Relaxed point defects in Ba5Ge2N6 (C2/c)

Each is one defect in a periodic cell, named by the atoms that it adds and removes. Nearby atoms may have rearranged, and its site needn't be the most stable one. Unless it was free, the lattice is the bulk crystal's, which may come from another functional.

One Ba vacancy (Ba29Ge12N36), relaxed in r2SCAN+rVV10:
77
Lattice="-10.6146 0 0.0023 26.5366 -10.4184 -0.0058 -13.0706 0 14.0633" pbc="T T T"
Ba 16.546 -8.732 0.096
Ba 20.616 -8.514 0.063
Ba -0.586 -1.544 0.107
Ba 4.689 -5.012 0.216
N 24.146 -9.777 0.791
N 7.833 -6.343 0.838
N 2.936 -2.866 0.803
Ge 7.953 -4.38 1.001
Ge 13.43 -7.833 1.127
Ge -7.859 -0.909 1.09
N -1.005 -3.847 1.658
N -6.272 -0.295 1.801
N 14.989 -7.282 1.941
N 11.852 -7.332 2.019
N 6.512 -3.729 2.04
N -9.396 -0.435 2.07
Ba 1.152 -3.03 2.941
Ba 22.412 -9.901 2.968
Ba 6.382 -6.252 3.143
Ba 9.977 -6.169 3.477
Ba -5.933 -2.658 3.581
Ba 15.401 -9.623 3.704
Ba 18.898 -9.882 4.042
Ba -2.35 -2.891 4.01
Ba 2.892 -6.544 4.196
N 8.143 -7.346 4.943
N 2.861 -3.98 4.975
N -13.045 -0.364 5.041
N -0.248 -3.785 5.204
N -5.54 -0.327 5.284
N 5.035 -7.23 5.42
Ge 6.674 -7.868 5.993
Ge 1.322 -4.416 5.961
Ge -3.946 -0.904 6.012
N 17.095 -9.827 6.16
N 0.991 -6.335 6.218
N -4.084 -2.88 6.257
Ba 9.986 -8.577 6.946
Ba -11.253 -1.672 6.955
Ba -1.766 -5.346 7.088
Ba 4.78 -5.108 7.103
Ba -7.155 -1.902 7.156
Ba 14.227 -8.878 7.309
N 7.077 -7.61 7.82
N 1.627 -4.099 7.831
N -14.234 -0.59 7.883
Ge 6.8 -9.557 8.055
Ge 1.489 -6.094 8.089
Ge -3.789 -2.542 8.139
N 8.401 -10.161 8.76
N -2.209 -3.193 8.828
N 15.935 -10.221 8.961
N -5.317 -3.013 9.145
N -0.025 -6.566 9.158
N 4.586 -6.877 9.502
Ba -0.048 -3.965 10.014
Ba -16.021 -0.421 10.036
N 4.566 -7.639 10.334
Ba 8.36 -7.6 10.26
Ba -12.42 -0.73 10.576
Ba -7.02 -4.166 10.719
Ba 1.728 -7.434 11.079
Ba -3.564 -3.985 11.142
Ba -19.546 -0.369 11.087
N 12.275 -9.891 11.981
N -8.935 -2.983 11.998
N -3.619 -6.438 12.217
N 9.149 -9.886 12.304
N -12.056 -3.087 12.306
Ge 10.78 -9.371 13
Ge -5.297 -6.091 12.958
Ge -10.456 -2.493 13.003
N -5.543 -4.063 13.201
N 0.332 -7.402 13.322
N -21.217 -0.546 13.299
Ba -1.747 -5.316 13.939
Ba -17.778 -1.781 13.977
